Relaxed point defects in InScAgO4Au (P21/m)

Each is one defect in a periodic cell, named by the atoms that it adds and removes. Nearby atoms may have rearranged, and its site needn't be the most stable one. Unless it was free, the lattice is the bulk crystal's, which may come from another functional.

Au in place of one Sc atom (Ag12Au13In12O48Sc11, charge -1, atomic moments summing to 1 μB), relaxed in r2SCAN:
96
Lattice="-11.2567 0 0.0068 -5.6283 9.7817 0.0034 0.0075 0 -12.4334" pbc="T T T"
In -9.828 0.807 -12.393
In -4.2 0.808 -12.418
In -7.034 2.438 -12.4
In -9.834 4.074 -12.378
In -4.2 4.071 -12.423
In -9.831 7.331 -12.423
O -2.314 0.802 -11.386
O -13.575 4.071 -11.368
O -13.584 7.327 -11.372
O -7.946 7.338 -11.389
O -5.172 8.953 -11.401
O -7.945 0.8 -11.332
O -10.802 2.436 -11.309
O -5.15 2.439 -11.315
O -7.939 4.086 -11.35
O -10.798 5.711 -11.315
O -5.16 5.702 -11.349
O -10.786 8.959 -11.324
Au -5.261 8.815 -9.379
Ag -2.283 0.817 -9.286
Au -5.166 2.439 -9.263
Au -10.799 2.471 -9.263
Ag -13.553 4.07 -9.265
Ag -7.921 4.093 -9.256
Au -10.809 5.718 -9.262
Au -5.166 5.664 -9.296
Ag -13.558 7.337 -9.271
Ag -7.966 7.318 -9.284
Au -10.811 8.973 -9.277
Ag -7.945 0.84 -9.23
O -5.387 8.577 -7.425
O -10.815 2.56 -7.254
O -5.175 5.641 -7.27
O -10.826 8.987 -7.253
O -2.311 0.829 -7.208
O -7.898 0.859 -7.156
O -5.17 2.447 -7.239
O -13.555 4.075 -7.183
O -7.935 4.092 -7.19
O -10.811 5.725 -7.238
O -13.561 7.342 -7.194
O -7.995 7.308 -7.206
Sc -4.216 7.328 -6.291
Sc -7.038 8.943 -6.265
Au -9.848 0.82 -6.183
Sc -4.191 0.82 -6.245
Sc -1.405 2.446 -6.202
Sc -9.789 4.095 -6.166
Sc -4.184 4.072 -6.245
Sc -12.677 5.711 -6.188
Sc -7.05 5.713 -6.205
Sc -9.835 7.349 -6.244
Sc -12.695 8.979 -6.176
Sc -7.055 2.486 -6.116
O -3.285 2.438 -5.252
O -3.296 5.698 -5.267
O -8.932 8.972 -5.272
O -6.052 0.812 -5.156
O -0.531 0.786 -5.163
O -11.709 4.082 -5.156
O -6.013 4.119 -5.166
O -8.922 5.777 -5.239
O -11.71 7.347 -5.171
O -6.079 7.331 -5.19
O -14.532 8.851 -5.2
O -8.699 2.855 -5.024
Ag -3.306 2.439 -3.167
Ag -8.943 5.722 -3.159
Ag -3.311 5.704 -3.184
Au -6.082 7.316 -3.174
Ag -8.943 8.966 -3.189
Au -11.708 0.805 -3.146
Au -6.062 0.811 -3.131
Au -11.709 4.077 -3.133
Au -6.042 4.082 -3.141
Au -11.706 7.342 -3.146
Ag -14.57 8.941 -3.142
Ag -8.867 2.568 -3.042
O -11.704 0.822 -1.103
O -6.089 0.816 -1.081
O -3.303 2.439 -1.063
O -11.707 4.072 -1.085
O -6.088 4.056 -1.09
O -8.94 5.688 -1.054
O -3.296 5.694 -1.079
O -11.715 7.335 -1.096
O -6.092 7.317 -1.129
O -14.545 8.974 -1.054
O -8.943 8.962 -1.083
O -8.929 2.435 -0.987
In -7.054 8.96 -0.057
In -1.418 2.439 -0.019
In -12.676 5.702 -0.013
In -7.047 5.701 -0.023
In -15.464 7.326 -0.017
In -12.673 8.962 0.005

Au in place of one In atom (Ag12Au13In11O48Sc12, charge -2), loosely relaxed in r2SCAN:
96
Lattice="-11.2567 0 0.0068 -5.6283 9.7817 0.0034 0.0075 0 -12.4334" pbc="T T T"
In -4.197 0.817 -12.416
In -7.059 2.417 -12.379
In -4.211 4.082 -12.42
In -9.802 7.324 -12.422
Au -9.868 0.786 -12.281
In -9.826 4.052 -12.348
O -2.323 0.8 -11.367
O -2.353 4.1 -11.378
O -13.567 7.313 -11.352
O -7.909 7.356 -11.394
O -5.119 2.477 -11.302
O -7.921 4.1 -11.31
O -5.151 5.738 -11.347
O -10.775 5.762 -11.301
O -10.731 8.939 -11.33
O -5.207 8.869 -11.344
O -7.535 0.776 -11.206
O -11.019 2.812 -11.154
Ag -2.301 0.828 -9.289
Au -5.15 2.466 -9.265
Ag -13.586 4.101 -9.279
Au -10.791 5.745 -9.262
Au -5.172 5.708 -9.306
Ag -13.556 7.337 -9.274
Ag -7.923 7.345 -9.299
Au -5.19 8.931 -9.32
Au -10.763 8.95 -9.291
Ag -7.798 0.802 -9.197
Au -10.906 2.623 -9.182
Ag -7.943 4.068 -9.22
O -5.187 5.698 -7.269
O -10.806 8.971 -7.252
O -5.164 8.979 -7.286
O -2.333 0.836 -7.206
O -10.788 2.475 -7.171
O -5.197 2.457 -7.228
O -13.575 4.086 -7.179
O -10.796 5.698 -7.222
O -13.56 7.339 -7.187
O -7.952 7.32 -7.207
O -7.94 0.843 -7.137
O -7.957 4.064 -7.129
Sc -15.457 7.339 -6.275
Sc -7.05 8.971 -6.255
Sc -9.83 0.826 -6.24
Sc -4.201 0.821 -6.249
Sc -1.425 2.452 -6.194
Sc -9.827 4.077 -6.16
Sc -4.196 4.078 -6.242
Sc -12.678 5.711 -6.187
Sc -7.051 5.712 -6.189
Sc -9.827 7.341 -6.245
Sc -12.674 8.969 -6.19
Sc -7.053 2.451 -6.123
O -11.708 0.796 -5.261
O -3.308 2.45 -5.252
O -3.311 5.72 -5.266
O -14.57 8.961 -5.293
O -8.918 8.971 -5.275
O -6.058 0.804 -5.175
O -8.936 2.431 -5.173
O -11.722 4.089 -5.159
O -6.059 4.097 -5.158
O -8.921 5.732 -5.224
O -11.695 7.343 -5.181
O -6.068 7.353 -5.221
Au -0.648 0.836 -3.258
Ag -3.313 5.707 -3.172
Au -6.08 7.337 -3.187
Ag -14.478 8.847 -3.24
Ag -8.945 8.971 -3.177
Au -6.045 0.819 -3.143
Ag -9.022 2.331 -3.059
Ag -3.319 2.444 -3.149
Au -11.714 4.102 -3.128
Au -6.079 4.072 -3.123
Ag -8.945 5.696 -3.135
Au -11.685 7.324 -3.14
O -0.838 0.845 -1.294
O -6.085 7.313 -1.152
O -14.343 8.68 -1.236
O -6.057 0.832 -1.118
O -3.333 2.464 -1.054
O -11.699 4.098 -1.102
O -6.113 4.053 -1.085
O -3.296 5.661 -1.084
O -11.665 7.305 -1.099
O -8.96 8.943 -1.083
O -8.939 2.427 -0.963
O -8.918 5.665 -1.044
In -15.432 7.362 -0.053
In -7.023 8.995 -0.089
In -12.656 2.436 -0.011
In -12.667 5.704 -0.002
In -7.036 5.705 -0.009
In -12.677 8.969 -0.017

Au in place of one In atom (Ag12Au13In11O48Sc12, charge -1, atomic moments summing to 1 μB), relaxed in r2SCAN:
96
Lattice="-11.2567 0 0.0068 -5.6283 9.7817 0.0034 0.0075 0 -12.4334" pbc="T T T"
In -4.2 0.814 -12.413
In -7.027 2.427 -12.381
In -9.825 4.056 -12.403
In -4.196 4.088 -12.417
In -9.821 7.322 -12.417
In -15.451 7.356 -12.412
In -12.653 8.981 -12.383
Au -9.851 0.815 -12.345
O -2.321 0.814 -11.377
O -13.562 4.075 -11.377
O -7.928 7.343 -11.384
O -10.857 2.503 -11.31
O -5.1 2.478 -11.302
O -7.942 4.093 -11.345
O -10.786 5.7 -11.32
O -5.158 5.719 -11.327
O -13.572 7.319 -11.347
O -10.727 8.932 -11.303
O -5.212 8.929 -11.329
O -7.581 0.81 -11.194
Ag -2.312 0.817 -9.296
Au -10.823 2.464 -9.284
Au -5.142 2.469 -9.264
Ag -13.554 4.076 -9.279
Ag -7.929 4.069 -9.251
Au -10.803 5.705 -9.276
Au -5.175 5.713 -9.284
Ag -13.557 7.347 -9.253
Ag -7.922 7.347 -9.286
Au -10.768 8.947 -9.265
Au -5.187 8.963 -9.299
Ag -7.779 0.814 -9.175
O -10.788 2.462 -7.253
O -5.179 5.708 -7.251
O -5.159 8.962 -7.268
O -2.334 0.82 -7.215
O -5.192 2.454 -7.231
O -13.577 4.094 -7.189
O -7.94 4.067 -7.159
O -10.806 5.708 -7.243
O -13.567 7.35 -7.162
O -7.95 7.323 -7.196
O -10.818 8.965 -7.232
O -7.935 0.821 -7.12
Sc -9.828 0.819 -6.241
Sc -4.199 0.818 -6.25
Sc -1.422 2.449 -6.234
Sc -9.825 4.077 -6.224
Sc -4.197 4.077 -6.243
Sc -12.678 5.71 -6.186
Sc -7.049 5.708 -6.189
Sc -15.453 7.341 -6.232
Sc -9.826 7.34 -6.24
Sc -7.051 8.97 -6.239
Sc -7.051 2.451 -6.139
Sc -12.679 8.967 -6.145
O -11.706 0.815 -5.263
O -3.294 2.449 -5.268
O -3.303 5.707 -5.251
O -8.92 8.968 -5.267
O -6.052 0.816 -5.161
O -8.946 2.448 -5.216
O -11.706 4.073 -5.187
O -6.062 4.089 -5.16
O -8.929 5.714 -5.245
O -11.692 7.33 -5.16
O -6.075 7.347 -5.198
O -14.573 8.966 -5.223
Au -0.612 0.817 -3.256
Ag -3.323 2.441 -3.172
Au -11.695 4.08 -3.156
Ag -8.947 5.694 -3.157
Ag -3.318 5.715 -3.162
Au -6.065 7.331 -3.166
Ag -8.951 8.971 -3.173
Au -6.057 0.815 -3.131
Ag -8.977 2.399 -3.118
Au -6.08 4.07 -3.127
Au -11.707 7.337 -3.127
Ag -14.577 8.987 -3.129
O -0.8 0.819 -1.282
O -6.071 0.816 -1.1
O -3.352 2.468 -1.077
O -11.703 4.09 -1.116
O -6.097 4.067 -1.085
O -8.93 5.685 -1.062
O -3.303 5.717 -1.067
O -11.72 7.339 -1.085
O -6.076 7.322 -1.125
O -8.98 8.942 -1.079
O -8.903 2.434 -1.024
O -14.517 8.959 -1.039
In -1.431 2.433 -0.07
In -7.057 8.982 -0.075
In -12.672 5.705 -0.009
In -7.044 5.707 -0.013

In in place of one O atom (Ag12Au12In13O47Sc12, charge +1), relaxed in r2SCAN:
96
Lattice="-11.2567 0 0.0068 -5.6283 9.7817 0.0034 0.0075 0 -12.4334" pbc="T T T"
In -9.897 0.892 -12.374
In -1.455 2.534 -12.414
In -9.906 4.172 -12.369
In -4.246 4.157 -12.41
In -12.724 5.785 -12.41
In -7.088 5.793 -12.383
In -15.5 7.405 -12.364
In -7.077 9.034 -12.384
In -7.14 2.558 -12.273
O -2.383 0.903 -11.372
O -13.597 7.454 -11.38
O -10.864 9.071 -11.415
O -8.029 0.854 -11.319
O -10.855 2.525 -11.263
O -5.179 2.507 -11.328
O -13.63 4.161 -11.335
O -8.027 4.186 -11.281
O -10.845 5.808 -11.301
O -5.199 5.774 -11.273
O -8.005 7.412 -11.324
O -5.215 9.031 -11.276
Au -10.827 8.956 -9.383
Ag -2.25 0.835 -9.296
Au -5.168 2.501 -9.303
Au -10.816 5.709 -9.256
Ag -13.583 7.349 -9.291
Ag -8.055 0.796 -9.247
Au -10.826 2.464 -9.217
Ag -13.591 4.09 -9.238
Ag -7.994 4.121 -9.182
Au -5.193 5.711 -9.23
Ag -7.925 7.333 -9.224
Au -5.207 8.969 -9.229
O -10.772 8.835 -7.37
O -5.189 2.494 -7.289
O -2.232 0.745 -7.223
O -8 0.79 -7.183
O -10.784 2.397 -7.183
O -2.316 4.014 -7.155
O -10.782 5.617 -7.226
O -5.179 5.643 -7.198
O -13.59 7.241 -7.214
O -5.185 8.915 -7.194
O -7.943 4.016 -7.103
O -7.914 7.278 -7.125
Sc -4.2 0.798 -6.6
Sc -9.817 7.252 -6.276
Sc -12.688 8.913 -6.341
Sc -9.824 0.757 -6.17
Sc -7.034 2.369 -6.156
Sc -1.419 2.391 -6.166
Sc -9.812 4.004 -6.159
Sc -4.186 4.022 -6.178
Sc -12.671 5.642 -6.197
Sc -4.183 7.274 -6.225
Sc -7.043 8.914 -6.163
Sc -7.035 5.632 -6.136
O -5.987 0.693 -5.419
O -3.333 2.316 -5.298
O -9.029 8.973 -5.26
O -8.897 2.369 -5.157
O -8.931 5.67 -5.193
O -3.276 5.655 -5.217
O -11.697 7.31 -5.209
O -14.503 8.901 -5.24
O -0.453 0.762 -5.129
O -11.709 4.025 -5.138
O -6.061 3.983 -5.104
O -6.032 7.263 -5.128
In -10.552 9.71 -3.738
Ag -3.311 2.45 -3.192
Au -11.761 7.259 -3.171
Ag -14.601 8.973 -3.156
Au -11.7 0.866 -3.101
Ag -8.92 2.428 -3.075
Au -6.107 4.039 -3.075
Au -11.745 4.095 -3.114
Ag -8.96 5.702 -3.12
Ag -3.286 5.707 -3.138
Au -5.939 7.217 -3.104
Ag -8.147 8.692 -3.083
Au -6.277 1.184 -1.921
O -11.763 0.89 -1.065
O -3.317 2.549 -1.08
O -11.772 4.159 -1.076
O -3.349 5.786 -1.05
O -11.771 7.368 -1.13
O -6.102 7.382 -1.069
O -14.667 9.04 -1.064
O -9.043 2.551 -0.998
O -6.144 4.191 -1.044
O -8.967 5.775 -1.039
O -8.933 9.021 -1.045
In -12.745 9.07 -0.087
In -4.234 0.899 -0.038
In -9.883 7.416 0.004

In in place of one O atom (Ag12Au12In13O47Sc12, charge +3), relaxed in r2SCAN:
96
Lattice="-11.2567 0 0.0068 -5.6283 9.7817 0.0034 0.0075 0 -12.4334" pbc="T T T"
In -9.816 0.83 -12.415
In -12.631 2.466 -12.393
In -9.832 4.103 -12.407
In -4.19 4.103 -12.373
In -7.044 5.742 -12.373
In -15.464 7.331 -12.369
In -9.813 7.346 -12.423
In -7.006 8.976 -12.397
In -4.099 0.814 -12.188
O -7.854 0.821 -11.485
O -7.959 4.096 -11.351
O -13.559 7.345 -11.378
O -10.836 8.98 -11.367
O -2.224 0.836 -11.279
O -5.182 2.443 -11.316
O -10.74 2.459 -11.31
O -13.563 4.077 -11.344
O -10.791 5.74 -11.327
O -5.159 5.712 -11.275
O -7.959 7.374 -11.325
O -16.377 8.985 -11.287
Ag -7.936 0.849 -9.366
Au -5.182 2.444 -9.254
Au -10.764 2.455 -9.259
Ag -7.954 4.095 -9.252
Au -10.796 5.72 -9.27
Ag -13.605 7.278 -9.292
Au -10.805 8.962 -9.313
Ag -2.201 0.817 -9.181
Ag -13.548 4.065 -9.237
Au -5.161 5.707 -9.227
Ag -7.928 7.354 -9.221
Au -16.392 8.962 -9.227
O -7.992 0.833 -7.279
O -10.712 8.95 -7.294
O -10.798 2.447 -7.225
O -5.145 2.432 -7.224
O -7.946 4.085 -7.169
O -10.793 5.709 -7.232
O -5.159 5.709 -7.196
O -13.624 7.279 -7.214
O -5.146 8.942 -7.186
O -2.312 0.799 -7.11
O -13.571 4.058 -7.145
O -7.928 7.335 -7.13
Sc -12.646 8.947 -6.557
Sc -9.831 0.827 -6.266
Sc -7.038 2.448 -6.264
Sc -4.186 0.805 -6.175
Sc -1.416 2.44 -6.169
Sc -9.819 4.077 -6.23
Sc -4.187 4.066 -6.201
Sc -12.673 5.687 -6.191
Sc -7.042 5.693 -6.167
Sc -15.446 7.308 -6.183
Sc -9.8 7.322 -6.206
Sc -7.046 8.958 -6.142
O -6.165 0.721 -5.273
O -8.889 2.408 -5.227
O -3.292 2.435 -5.187
O -6.075 4.034 -5.151
O -8.93 5.692 -5.202
O -3.281 5.703 -5.203
O -11.732 7.385 -5.212
O -14.385 9.024 -5.172
O -8.941 8.959 -5.172
O -11.668 0.816 -5.134
O -11.682 4.085 -5.149
O -6.069 7.312 -5.118
In -7.17 0.022 -3.604
Ag -8.967 2.453 -3.171
Au -11.722 7.304 -3.197
Au -11.721 0.857 -3.116
Ag -3.134 2.484 -3.117
Au -11.682 4.099 -3.133
Au -6.061 4.085 -3.128
Ag -8.919 5.7 -3.135
Ag -3.309 5.681 -3.133
Au -6.18 7.249 -3.104
Ag -15.162 8.756 -3.121
Ag -8.938 9.04 -3.097
Au -5.545 1.376 -2.099
O -11.705 7.352 -1.155
O -11.715 0.838 -1.077
O -8.92 2.466 -1.091
O -11.71 4.086 -1.098
O -6.065 4.138 -1.076
O -8.913 5.723 -1.057
O -6.098 7.337 -1.07
O -14.568 8.965 -1.075
O -3.325 2.427 -1.014
O -3.299 5.715 -1.05
O -8.922 9.024 -1.003
In -7.06 2.53 0.002
In -12.67 5.705 0
In -12.686 8.925 -0.04

In in place of one O atom (Ag12Au12In13O47Sc12, charge +2, atomic moments summing to 0.8 μB), relaxed in r2SCAN:
96
Lattice="-11.2567 0 0.0068 -5.6283 9.7817 0.0034 0.0075 0 -12.4334" pbc="T T T"
In -9.875 0.888 -12.378
In -12.7 2.525 -12.414
In -9.896 4.169 -12.375
In -4.237 4.151 -12.418
In -12.719 5.771 -12.407
In -7.082 5.8 -12.381
In -15.494 7.398 -12.366
In -9.865 7.408 -12.424
In -7.062 9.035 -12.389
In -7.133 2.595 -12.204
O -7.974 0.848 -11.353
O -2.374 0.896 -11.378
O -13.589 7.444 -11.384
O -10.861 9.076 -11.432
O -10.832 2.518 -11.277
O -5.175 2.487 -11.337
O -13.626 4.142 -11.345
O -8.037 4.217 -11.257
O -10.842 5.806 -11.306
O -5.193 5.762 -11.28
O -8 7.426 -11.329
O -5.194 9.032 -11.284
Au -10.837 8.974 -9.384
Ag -8.013 0.785 -9.258
Ag -2.253 0.83 -9.293
Au -5.179 2.479 -9.297
Ag -2.342 4.076 -9.251
Au -10.82 5.713 -9.261
Ag -13.58 7.347 -9.292
Au -10.812 2.463 -9.227
Ag -8.005 4.141 -9.161
Au -5.195 5.703 -9.233
Ag -7.929 7.35 -9.223
Au -5.197 8.972 -9.235
O -10.782 8.859 -7.362
O -5.205 2.478 -7.277
O -2.249 0.744 -7.212
O -7.98 0.798 -7.178
O -10.79 2.402 -7.192
O -2.33 4.008 -7.157
O -10.791 5.623 -7.23
O -5.188 5.644 -7.2
O -13.593 7.248 -7.213
O -5.191 8.92 -7.2
O -7.944 4.016 -7.089
O -7.924 7.294 -7.121
Sc -4.201 0.804 -6.57
Sc -9.826 7.25 -6.292
Sc -12.701 8.912 -6.34
Sc -9.825 0.763 -6.184
Sc -1.42 2.393 -6.172
Sc -9.82 4.01 -6.16
Sc -4.197 4.029 -6.179
Sc -12.683 5.637 -6.211
Sc -4.19 7.277 -6.229
Sc -7.038 8.92 -6.163
Sc -7.044 2.38 -6.133
Sc -7.043 5.641 -6.132
O -5.991 0.687 -5.339
O -3.34 2.318 -5.281
O -8.911 2.372 -5.155
O -8.943 5.681 -5.196
O -3.282 5.658 -5.218
O -11.7 7.31 -5.202
O -14.51 8.905 -5.243
O -9.05 8.977 -5.218
O -0.45 0.769 -5.131
O -11.718 4.031 -5.138
O -6.065 3.995 -5.091
O -6.041 7.273 -5.127
In -10.6 9.632 -3.713
Ag -3.314 2.419 -3.196
Au -11.756 7.224 -3.173
Ag -14.615 8.974 -3.163
Au -11.682 0.874 -3.106
Ag -8.927 2.436 -3.076
Au -6.118 4.038 -3.065
Au -11.74 4.099 -3.117
Ag -8.947 5.704 -3.123
Ag -3.299 5.715 -3.142
Au -5.965 7.228 -3.105
Ag -8.158 8.753 -3.091
Au -6.341 1.239 -1.974
O -11.743 0.891 -1.07
O -3.323 2.53 -1.098
O -11.759 4.151 -1.082
O -3.342 5.78 -1.057
O -11.758 7.358 -1.141
O -6.098 7.381 -1.071
O -14.646 9.037 -1.069
O -8.938 9.022 -1.071
O -8.974 2.542 -0.988
O -6.153 4.157 -1.027
O -8.957 5.771 -1.041
In -12.734 9.04 -0.1
In -4.221 0.893 -0.042

In in place of one Ag atom (Ag11Au12In13O48Sc12, charge +2), loosely relaxed in r2SCAN:
96
Lattice="-11.2567 0 0.0068 -5.6283 9.7817 0.0034 0.0075 0 -12.4334" pbc="T T T"
In -9.845 0.808 -12.371
In -4.2 0.808 -12.416
In -9.833 4.065 -12.415
In -15.464 7.335 -12.411
O -2.325 0.809 -11.358
O -2.331 4.064 -11.359
O -7.96 7.339 -11.355
O -10.797 2.443 -11.311
O -5.177 2.452 -11.314
O -7.946 4.049 -11.346
O -10.793 5.706 -11.317
O -5.162 5.694 -11.322
O -13.576 7.345 -11.348
O -10.813 8.947 -11.309
O -5.175 8.958 -11.316
O -7.911 0.812 -11.215
In -7.339 0.848 -9.252
Ag -2.268 0.817 -9.269
Au -10.795 2.445 -9.277
Au -5.195 2.52 -9.281
Ag -13.581 4.054 -9.264
Ag -7.973 4.068 -9.262
Au -10.802 5.713 -9.279
Au -5.164 5.693 -9.282
Ag -13.59 7.311 -9.26
Ag -7.947 7.37 -9.267
Au -10.846 8.886 -9.28
Au -5.19 8.954 -9.281
O -7.918 0.82 -7.321
O -10.812 2.451 -7.258
O -5.195 2.462 -7.267
O -10.803 5.709 -7.257
O -5.174 5.71 -7.258
O -10.831 8.96 -7.27
O -5.191 8.968 -7.26
O -2.327 0.82 -7.192
O -13.582 4.076 -7.187
O -7.941 4.059 -7.19
O -7.955 7.344 -7.191
O -13.569 7.355 -7.184
Sc -9.856 0.817 -6.263
Sc -4.189 0.819 -6.229
Sc -1.427 2.451 -6.185
Sc -9.832 4.075 -6.235
Sc -4.192 4.096 -6.221
Sc -12.68 5.703 -6.195
Sc -7.051 5.717 -6.204
Sc -15.461 7.343 -6.235
Sc -9.821 7.322 -6.219
Sc -7.055 8.968 -6.18
Sc -7.048 2.478 -6.109
Sc -12.677 8.941 -6.119
O -8.931 2.417 -5.265
O -3.317 2.446 -5.256
O -8.928 5.699 -5.254
O -3.299 5.72 -5.255
O -14.559 9.002 -5.265
O -8.948 8.972 -5.254
O -11.688 0.819 -5.185
O -6.083 0.817 -5.184
O -11.7 4.079 -5.18
O -6.074 4.089 -5.177
O -11.701 7.332 -5.176
O -6.074 7.337 -5.184
Ag -8.98 2.402 -3.156
Ag -3.321 2.436 -3.163
Ag -8.932 5.685 -3.16
Ag -3.306 5.721 -3.163
Ag -14.608 9.002 -3.154
Ag -8.959 8.966 -3.16
Au -11.696 0.811 -3.146
Au -6.088 0.811 -3.143
Au -11.701 4.072 -3.145
Au -6.078 4.083 -3.146
Au -11.705 7.326 -3.145
Au -6.075 7.329 -3.149
O -11.714 0.811 -1.096
O -6.101 0.807 -1.082
O -3.318 2.434 -1.061
O -11.715 4.069 -1.096
O -6.09 4.08 -1.102
O -8.921 5.679 -1.056
O -3.296 5.718 -1.063
O -11.716 7.321 -1.101
O -6.09 7.329 -1.1
O -8.95 8.961 -1.057
O -8.933 2.402 -1.033
O -14.563 8.996 -1.029
In -7.05 2.455 -0.051
In -1.427 2.44 -0.025
In -4.205 4.083 -0.014
In -12.68 5.695 -0.001
In -7.051 5.704 0.005
In -9.833 7.314 -0.007
In -12.683 8.944 -0.042
In -7.057 8.961 -0.027

In in place of one Ag atom (Ag11Au12In13O48Sc12, charge +1, atomic moments summing to 0.8 μB), loosely relaxed in r2SCAN:
96
Lattice="-11.2567 0 0.0068 -5.6283 9.7817 0.0034 0.0075 0 -12.4334" pbc="T T T"
In -9.846 0.807 -12.4
In -4.199 0.808 -12.409
In -9.838 4.068 -12.414
In -4.211 7.329 -12.417
O -2.322 0.808 -11.358
O -7.951 4.055 -11.358
O -2.332 4.066 -11.361
O -13.579 7.34 -11.357
O -7.958 7.335 -11.358
O -7.945 0.808 -11.328
O -10.801 2.442 -11.318
O -5.171 2.453 -11.325
O -10.795 5.702 -11.32
O -5.166 5.694 -11.323
O -10.803 8.944 -11.323
O -5.176 8.956 -11.322
In -7.396 0.826 -9.269
Ag -2.276 0.815 -9.267
Au -10.806 2.447 -9.276
Au -5.176 2.514 -9.273
Ag -7.964 4.07 -9.262
Ag -2.331 4.061 -9.27
Au -10.8 5.71 -9.279
Au -5.169 5.699 -9.281
Ag -13.581 7.334 -9.261
Ag -7.944 7.361 -9.266
Au -10.814 8.896 -9.271
Au -5.182 8.96 -9.281
O -10.811 2.45 -7.251
O -10.802 5.71 -7.254
O -5.175 5.71 -7.255
O -5.185 8.97 -7.256
O -7.938 0.819 -7.232
O -2.322 0.82 -7.187
O -5.185 2.464 -7.242
O -13.579 4.077 -7.183
O -7.94 4.065 -7.18
O -7.951 7.344 -7.186
O -13.569 7.355 -7.177
O -10.817 8.956 -7.24
Sc -9.84 0.818 -6.254
Sc -4.192 0.819 -6.236
Sc -1.423 2.45 -6.186
Sc -9.829 4.077 -6.238
Sc -4.193 4.088 -6.223
Sc -12.681 5.706 -6.2
Sc -7.052 5.714 -6.201
Sc -15.458 7.341 -6.237
Sc -9.822 7.332 -6.22
Sc -7.051 8.969 -6.183
Sc -7.051 2.467 -6.121
Sc -12.68 8.954 -6.121
O -8.929 5.702 -5.25
O -3.299 5.718 -5.252
O -11.692 0.818 -5.181
O -6.071 0.819 -5.175
O -8.937 2.434 -5.249
O -3.306 2.447 -5.25
O -11.701 4.082 -5.179
O -6.073 4.091 -5.174
O -11.702 7.328 -5.172
O -6.072 7.337 -5.182
O -14.566 8.983 -5.247
O -8.935 8.973 -5.247
Ag -8.981 2.426 -3.157
Ag -3.31 2.435 -3.162
Ag -8.934 5.694 -3.16
Ag -3.306 5.713 -3.163
Ag -14.613 8.976 -3.154
Ag -8.942 8.971 -3.158
Au -11.704 0.812 -3.147
Au -6.068 0.813 -3.144
Au -11.704 4.076 -3.145
Au -6.075 4.088 -3.146
Au -11.703 7.319 -3.145
Au -6.078 7.329 -3.149
O -6.086 0.807 -1.095
O -0.465 0.809 -1.106
O -8.944 2.426 -1.054
O -3.31 2.433 -1.063
O -11.722 4.071 -1.097
O -6.093 4.08 -1.106
O -8.929 5.689 -1.059
O -3.303 5.706 -1.062
O -11.719 7.318 -1.103
O -6.095 7.325 -1.1
O -14.575 8.969 -1.05
O -8.941 8.962 -1.059
In -7.054 2.449 -0.051
In -1.428 2.439 -0.018
In -4.211 4.074 -0.005
In -12.683 5.696 0.002
In -7.055 5.7 0.004
In -9.838 7.321 0
In -12.685 8.947 -0.048
In -7.056 8.96 -0.019

In in place of one Au atom (Ag12Au11In13O48Sc12, charge +2), loosely relaxed in r2SCAN:
96
Lattice="-11.2567 0 0.0068 -5.6283 9.7817 0.0034 0.0075 0 -12.4334" pbc="T T T"
In -9.83 0.795 -12.411
In -4.203 0.797 -12.362
In -7.052 2.432 -12.419
In -1.406 2.428 -12.428
In -9.837 4.062 -12.415
In -4.2 4.07 -12.41
In -7.053 5.699 -12.422
In -9.841 7.322 -12.414
In -4.206 7.321 -12.404
O -7.925 0.788 -11.387
O -2.316 0.797 -11.372
O -7.952 4.064 -11.368
O -2.326 4.05 -11.372
O -13.573 7.331 -11.369
O -7.964 7.343 -11.375
O -10.782 2.427 -11.322
O -5.166 2.438 -11.336
O -10.796 5.691 -11.325
O -5.175 5.686 -11.325
O -10.815 8.958 -11.335
O -5.171 8.952 -11.327
Ag -7.927 0.783 -9.268
Ag -2.268 0.798 -9.271
Au -10.795 2.434 -9.274
Au -5.179 2.449 -9.284
Ag -13.563 4.071 -9.26
Ag -7.951 4.08 -9.266
Au -10.808 5.699 -9.275
Au -5.187 5.692 -9.275
Ag -13.555 7.345 -9.262
Ag -7.946 7.347 -9.266
Au -10.828 8.962 -9.279
Au -5.185 8.957 -9.277
O -7.933 0.803 -7.161
O -2.317 0.811 -7.182
O -10.807 2.445 -7.241
O -5.18 2.454 -7.25
O -13.586 4.066 -7.167
O -7.954 4.081 -7.174
O -10.812 5.708 -7.24
O -5.191 5.697 -7.241
O -13.573 7.349 -7.163
O -7.962 7.35 -7.166
O -10.827 8.969 -7.239
O -5.192 8.965 -7.242
Sc -4.197 0.809 -6.334
Sc -9.83 0.811 -6.236
Sc -1.416 2.444 -6.208
Sc -7.072 2.451 -6.244
Sc -9.836 4.077 -6.23
Sc -4.198 4.087 -6.246
Sc -12.686 5.706 -6.194
Sc -7.067 5.72 -6.204
Sc -15.461 7.337 -6.242
Sc -9.839 7.332 -6.234
Sc -12.692 8.957 -6.157
Sc -7.051 8.965 -6.176
O -11.704 0.815 -5.167
O -8.927 2.444 -5.232
O -3.319 2.427 -5.213
O -11.712 4.068 -5.165
O -8.94 5.709 -5.229
O -3.312 5.703 -5.241
O -11.704 7.336 -5.16
O -6.085 7.322 -5.164
O -14.572 8.962 -5.229
O -8.959 8.994 -5.215
O -6.053 0.849 -5.084
O -6.081 4.056 -5.15
In -5.586 1.295 -3.161
Ag -9.001 2.442 -3.16
Ag -3.071 2.472 -3.159
Ag -14.539 5.734 -3.154
Ag -8.961 5.702 -3.157
Ag -14.666 8.915 -3.156
Ag -8.98 8.992 -3.158
Au -11.702 0.795 -3.144
Au -6.086 4.036 -3.142
Au -11.72 4.06 -3.142
Au -11.7 7.347 -3.144
Au -6.098 7.279 -3.145
O -6.058 0.84 -1.21
O -0.462 0.801 -1.112
O -8.926 2.428 -1.076
O -3.314 2.417 -1.093
O -11.727 4.056 -1.103
O -6.091 4.051 -1.118
O -8.933 5.692 -1.073
O -3.309 5.689 -1.069
O -11.713 7.325 -1.112
O -6.097 7.304 -1.109
O -14.571 8.949 -1.072
O -8.956 8.973 -1.089
In -12.682 5.693 0.004
In -12.681 8.952 -0.046
In -7.049 8.952 -0.023
